Relaxed structures: Fm-3m MgO(100) on P-4m2 InGaAs2(100) [zincblende (110)]

8 cells of MgO(100) on 3 of InGaAs2(100), with [011] along [001]; the film is strained by +4.6% and +0.2% in the plane and −1.1% along its normal. The learned potential PET-MAD placed the film on the substrate, for up to three pairs of terminations. DFT then relaxed up to 6 Å on each side of the interface, with the rest of the substrate held and the rest of the film rigid, and the same atoms of each slab alone.

The interface (36 As, 18 Ga, 18 In, 72 Mg and 72 O atoms), relaxed in r2SCAN+rVV10:
216
Lattice="0 5.929 0 -12.3861 0 0 0 0 56" pbc="T T F"
As -8.261 1.472 6.707
As -4.133 1.472 6.707
As -0.004 1.472 6.707
Ga -10.325 2.571 7.476
Ga -6.197 2.571 7.476
Ga -2.068 2.571 7.476
In -8.256 0.029 8.942
In -4.128 0.029 8.942
In 0.001 0.029 8.942
As -10.323 4.346 9.136
As -6.194 4.346 9.136
As -2.065 4.346 9.136
As -12.384 1.565 11.112
As -8.255 1.565 11.112
As -4.127 1.565 11.112
Ga -10.32 2.944 11.178
Ga -6.191 2.944 11.178
Ga -2.063 2.944 11.178
In -8.257 0 13.213
In -4.129 0 13.213
In 0 0 13.213
As -10.322 4.327 13.213
As -6.193 4.327 13.213
As -2.064 4.327 13.213
As -8.257 1.602 15.278
As -4.129 1.602 15.278
As 0 1.602 15.278
Ga -10.322 2.965 15.278
Ga -6.193 2.965 15.278
Ga -2.064 2.965 15.278
In -8.257 0 17.342
In -4.129 0 17.342
In 0 0 17.342
As -10.322 4.327 17.342
As -6.193 4.327 17.342
As -2.064 4.327 17.342
As -8.257 1.602 19.407
As -4.129 1.602 19.407
As 0 1.602 19.407
Ga -10.322 2.965 19.407
Ga -6.193 2.965 19.407
Ga -2.064 2.965 19.407
In -8.257 0 21.471
In -4.129 0 21.471
In 0 0 21.471
As -10.322 4.327 21.471
As -6.193 4.327 21.471
As -2.064 4.327 21.471
As -8.257 1.602 23.535
As -4.129 1.602 23.535
As 0 1.602 23.535
Ga -10.322 2.965 23.535
Ga -6.193 2.965 23.535
Ga -2.064 2.965 23.535
As -10.292 4.309 25.594
As -6.205 4.314 25.587
As -2.051 4.325 25.582
In -12.362 5.924 25.602
In -4.128 5.916 25.596
In -8.251 0.02 25.655
Ga -6.264 2.941 27.639
As -4.137 1.638 27.662
As -12.342 1.657 27.667
Ga -10.203 2.958 27.668
Ga -2.057 2.991 27.664
As -8.235 1.482 27.856
In -12.339 5.588 29.287
In -4.13 5.588 29.309
As -10.32 4.106 29.799
As -6.124 4.068 29.774
As -2.04 4.164 29.818
In -8.198 5.593 29.89
O -8.105 5.701 32.26
Mg -6.483 1.198 32.632
O -8.082 2.66 32.633
Mg -9.702 4.081 32.58
Mg -6.456 4.073 32.558
O -11.209 5.619 32.649
O -4.946 5.619 32.611
Mg -9.682 1.198 32.652
Mg -3.397 1.159 32.722
Mg -0.357 1.158 32.739
O -11.212 2.616 32.706
O -4.937 2.615 32.684
O -1.874 2.61 32.73
Mg -3.39 4.098 32.653
Mg -0.361 4.101 32.676
O -1.875 5.611 32.703
O -9.599 1.138 34.714
O -6.551 1.136 34.699
Mg -11.183 2.638 34.742
Mg -4.966 2.638 34.726
Mg -8.075 2.651 34.685
O -9.603 4.146 34.693
O -6.546 4.147 34.679
Mg -11.176 5.596 34.725
Mg -8.077 5.604 34.741
Mg -4.975 5.595 34.708
O -3.438 1.144 34.772
O -0.329 1.145 34.784
Mg -1.882 2.634 34.764
O -3.437 4.118 34.751
O -0.329 4.117 34.763
Mg -1.882 5.591 34.756
Mg -3.435 1.147 36.811
Mg -0.331 1.147 36.816
Mg -9.618 1.154 36.799
Mg -6.529 1.153 36.795
O -11.154 2.636 36.806
O -8.072 2.639 36.789
O -4.996 2.636 36.799
O -1.884 2.634 36.823
Mg -9.618 4.119 36.798
Mg -6.529 4.119 36.795
Mg -3.435 4.118 36.808
Mg -0.331 4.118 36.812
O -11.158 5.597 36.81
O -8.073 5.599 36.804
O -4.992 5.597 36.803
O -1.884 5.594 36.823
O -9.623 1.152 38.877
O -6.527 1.152 38.877
O -3.43 1.152 38.877
O -0.334 1.152 38.877
Mg -11.171 2.634 38.877
Mg -8.075 2.634 38.877
Mg -4.978 2.634 38.877
Mg -1.882 2.634 38.877
O -9.623 4.117 38.877
O -6.527 4.117 38.877
O -3.43 4.117 38.877
O -0.334 4.117 38.877
Mg -11.171 5.599 38.877
Mg -8.075 5.599 38.877
Mg -4.978 5.599 38.877
Mg -1.882 5.599 38.877
Mg -9.623 1.152 40.947
Mg -6.527 1.152 40.947
Mg -3.43 1.152 40.947
Mg -0.334 1.152 40.947
O -11.171 2.634 40.947
O -8.075 2.634 40.947
O -4.978 2.634 40.947
O -1.882 2.634 40.947
Mg -9.623 4.117 40.947
Mg -6.527 4.117 40.947
Mg -3.43 4.117 40.947
Mg -0.334 4.117 40.947
O -11.171 5.599 40.947
O -8.075 5.599 40.947
O -4.978 5.599 40.947
O -1.882 5.599 40.947
O -9.623 1.152 43.016
O -6.527 1.152 43.016
O -3.43 1.152 43.016
O -0.334 1.152 43.016
Mg -11.171 2.634 43.016
Mg -8.075 2.634 43.016
Mg -4.978 2.634 43.016
Mg -1.882 2.634 43.016
O -9.623 4.117 43.016
O -6.527 4.117 43.016
O -3.43 4.117 43.016
O -0.334 4.117 43.016
Mg -11.171 5.599 43.016
Mg -8.075 5.599 43.016
Mg -4.978 5.599 43.016
Mg -1.882 5.599 43.016
Mg -9.627 1.152 45.087
Mg -6.53 1.152 45.087
Mg -3.434 1.152 45.087
Mg -0.337 1.152 45.087
O -11.173 2.634 45.072
O -8.077 2.634 45.072
O -4.98 2.634 45.072
O -1.883 2.634 45.072
Mg -9.627 4.116 45.087
Mg -6.53 4.116 45.087
Mg -3.434 4.116 45.087
Mg -0.337 4.116 45.087
O -11.173 5.598 45.072
O -8.077 5.598 45.072
O -4.98 5.598 45.072
O -1.883 5.598 45.072
O -9.626 1.152 47.139
O -6.529 1.152 47.139
O -3.433 1.152 47.139
O -0.336 1.152 47.139
O -9.626 4.116 47.139
O -6.529 4.116 47.139
O -3.433 4.116 47.139
O -0.336 4.116 47.139
Mg -11.173 2.635 47.157
Mg -8.076 2.635 47.157
Mg -4.98 2.635 47.157
Mg -1.883 2.635 47.157
Mg -11.173 5.599 47.157
Mg -8.076 5.599 47.157
Mg -4.98 5.599 47.157
Mg -1.883 5.599 47.157
Mg -9.625 1.152 49.217
Mg -6.529 1.152 49.217
Mg -3.432 1.152 49.217
Mg -0.336 1.152 49.217
O -11.173 2.634 49.24
O -8.076 2.634 49.24
O -4.98 2.634 49.24
O -1.883 2.634 49.24
Mg -9.625 4.117 49.217
Mg -6.529 4.117 49.217
Mg -3.432 4.117 49.217
Mg -0.336 4.117 49.217
O -11.173 5.599 49.24
O -8.076 5.599 49.24
O -4.98 5.599 49.24
O -1.883 5.599 49.24

The strained slab of Fm-3m MgO(100) alone (72 Mg and 72 O atoms), relaxed in r2SCAN+rVV10:
144
Lattice="0 5.929 0 -12.3861 0 0 0 0 30.24" pbc="T T F"
O -11.155 2.58 6.811
O -8.059 2.58 6.811
O -4.962 2.58 6.811
O -1.865 2.58 6.811
O -11.155 5.544 6.811
O -8.059 5.544 6.811
O -4.962 5.544 6.811
O -1.865 5.544 6.811
Mg -9.607 1.097 6.855
Mg -6.51 1.097 6.855
Mg -3.414 1.097 6.855
Mg -0.317 1.097 6.855
Mg -9.607 4.062 6.855
Mg -6.51 4.062 6.855
Mg -3.414 4.062 6.855
Mg -0.317 4.062 6.855
O -9.607 1.097 8.911
O -6.51 1.097 8.911
O -3.414 1.097 8.911
O -0.317 1.097 8.911
Mg -11.155 2.58 8.903
Mg -8.059 2.58 8.903
Mg -4.962 2.58 8.903
Mg -1.866 2.58 8.903
O -9.607 4.062 8.911
O -6.51 4.062 8.911
O -3.414 4.062 8.911
O -0.317 4.062 8.911
Mg -11.155 5.544 8.903
Mg -8.059 5.544 8.903
Mg -4.962 5.544 8.903
Mg -1.866 5.544 8.903
Mg -9.607 1.097 10.98
Mg -6.51 1.097 10.98
Mg -3.414 1.097 10.98
Mg -0.317 1.097 10.98
O -11.155 2.58 10.979
O -8.058 2.58 10.979
O -4.962 2.58 10.979
O -1.865 2.58 10.979
Mg -9.607 4.062 10.98
Mg -6.51 4.062 10.98
Mg -3.414 4.062 10.98
Mg -0.317 4.062 10.98
O -11.155 5.544 10.979
O -8.058 5.544 10.979
O -4.962 5.544 10.979
O -1.865 5.544 10.979
O -9.606 1.097 13.051
O -6.51 1.097 13.051
O -3.413 1.097 13.051
O -0.317 1.097 13.051
Mg -11.155 2.58 13.051
Mg -8.058 2.58 13.051
Mg -4.962 2.58 13.051
Mg -1.865 2.58 13.051
O -9.606 4.062 13.051
O -6.51 4.062 13.051
O -3.413 4.062 13.051
O -0.317 4.062 13.051
Mg -11.155 5.544 13.051
Mg -8.058 5.544 13.051
Mg -4.962 5.544 13.051
Mg -1.865 5.544 13.051
Mg -9.606 1.097 15.12
Mg -6.51 1.097 15.12
Mg -3.413 1.097 15.12
Mg -0.317 1.097 15.12
O -11.155 2.58 15.12
O -8.058 2.58 15.12
O -4.962 2.58 15.12
O -1.865 2.58 15.12
Mg -9.606 4.062 15.12
Mg -6.51 4.062 15.12
Mg -3.413 4.062 15.12
Mg -0.317 4.062 15.12
O -11.155 5.544 15.12
O -8.058 5.544 15.12
O -4.962 5.544 15.12
O -1.865 5.544 15.12
O -9.606 1.097 17.189
O -6.51 1.097 17.189
O -3.413 1.097 17.189
O -0.317 1.097 17.189
Mg -11.155 2.58 17.189
Mg -8.058 2.58 17.189
Mg -4.962 2.58 17.189
Mg -1.865 2.58 17.189
O -9.606 4.062 17.189
O -6.51 4.062 17.189
O -3.413 4.062 17.189
O -0.317 4.062 17.189
Mg -11.155 5.544 17.189
Mg -8.058 5.544 17.189
Mg -4.962 5.544 17.189
Mg -1.865 5.544 17.189
O -11.156 2.579 19.246
O -8.06 2.579 19.246
O -4.963 2.579 19.246
O -1.867 2.579 19.246
O -11.156 5.544 19.246
O -8.06 5.544 19.246
O -4.963 5.544 19.246
O -1.867 5.544 19.246
Mg -9.61 1.097 19.261
Mg -6.513 1.097 19.261
Mg -3.417 1.097 19.261
Mg -0.32 1.097 19.261
Mg -9.61 4.061 19.261
Mg -6.513 4.061 19.261
Mg -3.417 4.061 19.261
Mg -0.32 4.061 19.261
O -9.609 1.097 21.313
O -6.513 1.097 21.313
O -3.416 1.097 21.313
O -0.32 1.097 21.313
Mg -11.156 2.58 21.331
Mg -8.06 2.58 21.331
Mg -4.963 2.58 21.331
Mg -1.867 2.58 21.331
O -9.609 4.061 21.313
O -6.513 4.061 21.313
O -3.416 4.061 21.313
O -0.32 4.061 21.313
Mg -11.156 5.545 21.331
Mg -8.06 5.545 21.331
Mg -4.963 5.545 21.331
Mg -1.867 5.545 21.331
Mg -9.608 1.097 23.391
Mg -6.512 1.097 23.391
Mg -3.416 1.097 23.391
Mg -0.319 1.097 23.391
O -11.156 2.579 23.413
O -8.059 2.579 23.413
O -4.963 2.579 23.413
O -1.867 2.579 23.413
Mg -9.608 4.062 23.391
Mg -6.512 4.062 23.391
Mg -3.416 4.062 23.391
Mg -0.319 4.062 23.391
O -11.156 5.544 23.413
O -8.059 5.544 23.413
O -4.963 5.544 23.413
O -1.867 5.544 23.413

The interface (36 As, 18 Ga, 18 In, 72 Mg and 72 O atoms), relaxed in r2SCAN+rVV10:
216
Lattice="0 5.929 0 -12.3861 0 0 0 0 56" pbc="T T F"
As -10.328 4.101 6.639
As -6.199 4.101 6.639
As -2.07 4.101 6.639
In -8.263 5.509 7.277
In -4.135 5.509 7.277
In -0.006 5.509 7.277
Ga -10.32 2.978 8.839
Ga -6.192 2.978 8.839
Ga -2.063 2.978 8.839
As -8.257 1.605 8.885
As -4.128 1.605 8.885
As 0 1.605 8.885
As -10.321 4.307 10.954
As -6.193 4.307 10.954
As -2.064 4.307 10.954
In -8.256 5.923 10.977
In -4.128 5.923 10.977
In 0.001 5.923 10.977
As -8.257 1.602 13.027
As -4.129 1.602 13.027
As 0 1.602 13.027
Ga -10.322 2.965 13.027
Ga -6.193 2.965 13.027
Ga -2.064 2.965 13.027
In -8.257 0 15.091
In -4.129 0 15.091
In 0 0 15.091
As -10.322 4.327 15.091
As -6.193 4.327 15.091
As -2.064 4.327 15.091
As -8.257 1.602 17.155
As -4.129 1.602 17.155
As 0 1.602 17.155
Ga -10.322 2.965 17.155
Ga -6.193 2.965 17.155
Ga -2.064 2.965 17.155
In -8.257 0 19.22
In -4.129 0 19.22
In 0 0 19.22
As -10.322 4.327 19.22
As -6.193 4.327 19.22
As -2.064 4.327 19.22
As -8.257 1.602 21.284
As -4.129 1.602 21.284
As 0 1.602 21.284
Ga -10.322 2.965 21.284
Ga -6.193 2.965 21.284
Ga -2.064 2.965 21.284
In -8.257 0 23.348
In -4.129 0 23.348
In 0 0 23.348
As -10.322 4.327 23.348
As -6.193 4.327 23.348
As -2.064 4.327 23.348
Ga -10.321 2.947 25.381
Ga -2.067 2.946 25.38
Ga -6.194 2.951 25.385
As -8.256 1.573 25.452
As -4.132 1.572 25.453
As -0.001 1.575 25.452
As -10.325 4.36 27.418
As -6.195 4.364 27.428
As -2.064 4.358 27.416
In -8.268 0.04 27.616
In -4.12 0.035 27.615
In -0.004 0.029 27.605
Ga -10.33 2.6 29.094
Ga -6.193 2.598 29.101
Ga -2.063 2.6 29.094
As -8.269 1.495 29.836
As -4.12 1.492 29.832
As -0.005 1.492 29.811
O -10.925 2.816 32.735
O -1.669 2.816 32.727
Mg -9.382 1.314 32.794
Mg -6.302 1.316 32.829
Mg -3.217 1.313 32.782
Mg -0.104 1.31 32.754
O -7.835 2.814 32.782
O -4.769 2.815 32.774
Mg -9.383 4.294 32.824
Mg -6.301 4.294 32.846
Mg -3.215 4.294 32.816
Mg -0.104 4.293 32.795
O -10.928 5.761 32.764
O -7.836 5.759 32.802
O -4.767 5.759 32.795
O -1.666 5.761 32.759
O -0.107 1.327 34.839
Mg -10.944 2.803 34.848
Mg -1.655 2.803 34.844
Mg -1.654 5.773 34.847
O -9.398 1.326 34.861
O -6.299 1.325 34.878
O -3.201 1.326 34.855
Mg -7.849 2.805 34.871
Mg -4.75 2.805 34.868
O -9.398 4.285 34.872
O -6.299 4.286 34.888
O -3.201 4.285 34.866
O -0.107 4.285 34.851
Mg -10.945 5.773 34.851
Mg -7.849 5.771 34.875
Mg -4.75 5.771 34.871
Mg -9.4 1.325 36.936
Mg -6.299 1.325 36.941
Mg -3.199 1.325 36.934
Mg -0.107 1.325 36.929
O -10.948 2.805 36.929
O -7.851 2.805 36.938
O -4.747 2.805 36.937
O -1.652 2.805 36.927
Mg -9.4 4.288 36.937
Mg -6.299 4.288 36.942
Mg -3.199 4.288 36.935
Mg -0.107 4.287 36.93
O -10.948 5.772 36.928
O -7.851 5.772 36.938
O -4.747 5.772 36.937
O -1.652 5.772 36.927
O -9.396 1.324 39.006
O -6.3 1.324 39.006
O -3.203 1.324 39.006
O -0.106 1.324 39.006
Mg -10.944 2.806 39.006
Mg -7.848 2.806 39.006
Mg -4.751 2.806 39.006
Mg -1.655 2.806 39.006
O -9.396 4.288 39.006
O -6.3 4.288 39.006
O -3.203 4.288 39.006
O -0.106 4.288 39.006
Mg -10.944 5.771 39.006
Mg -7.848 5.771 39.006
Mg -4.751 5.771 39.006
Mg -1.655 5.771 39.006
Mg -9.396 1.324 41.075
Mg -6.3 1.324 41.075
Mg -3.203 1.324 41.075
Mg -0.106 1.324 41.075
O -10.944 2.806 41.075
O -7.848 2.806 41.075
O -4.751 2.806 41.075
O -1.655 2.806 41.075
Mg -9.396 4.288 41.075
Mg -6.3 4.288 41.075
Mg -3.203 4.288 41.075
Mg -0.106 4.288 41.075
O -10.944 5.771 41.075
O -7.848 5.771 41.075
O -4.751 5.771 41.075
O -1.655 5.771 41.075
O -9.396 1.324 43.144
O -6.3 1.324 43.144
O -3.203 1.324 43.144
O -0.106 1.324 43.144
Mg -10.944 2.806 43.144
Mg -7.848 2.806 43.144
Mg -4.751 2.806 43.144
Mg -1.655 2.806 43.144
O -9.396 4.288 43.144
O -6.3 4.288 43.144
O -3.203 4.288 43.144
O -0.106 4.288 43.144
Mg -10.944 5.771 43.144
Mg -7.848 5.771 43.144
Mg -4.751 5.771 43.144
Mg -1.655 5.771 43.144
Mg -9.4 1.323 45.216
Mg -6.303 1.323 45.216
Mg -3.207 1.323 45.216
Mg -0.11 1.323 45.216
O -10.946 2.805 45.201
O -7.85 2.805 45.201
O -4.753 2.805 45.201
O -1.657 2.805 45.201
Mg -9.4 4.288 45.216
Mg -6.303 4.288 45.216
Mg -3.207 4.288 45.216
Mg -0.11 4.288 45.216
O -10.946 5.77 45.201
O -7.85 5.77 45.201
O -4.753 5.77 45.201
O -1.657 5.77 45.201
O -9.399 1.323 47.268
O -6.302 1.323 47.268
O -3.206 1.323 47.268
O -0.109 1.323 47.268
Mg -10.946 2.807 47.286
Mg -7.849 2.807 47.286
Mg -4.753 2.807 47.286
Mg -1.656 2.807 47.286
O -9.399 4.288 47.268
O -6.302 4.288 47.268
O -3.206 4.288 47.268
O -0.109 4.288 47.268
Mg -10.946 5.771 47.286
Mg -7.849 5.771 47.286
Mg -4.753 5.771 47.286
Mg -1.656 5.771 47.286
Mg -9.398 1.324 49.346
Mg -6.302 1.324 49.346
Mg -3.205 1.324 49.346
Mg -0.109 1.324 49.346
Mg -9.398 4.288 49.346
Mg -6.302 4.288 49.346
Mg -3.205 4.288 49.346
Mg -0.109 4.288 49.346
O -10.946 2.806 49.368
O -7.849 2.806 49.368
O -4.753 2.806 49.368
O -1.656 2.806 49.368
O -10.946 5.77 49.368
O -7.849 5.77 49.368
O -4.753 5.77 49.368
O -1.656 5.77 49.368
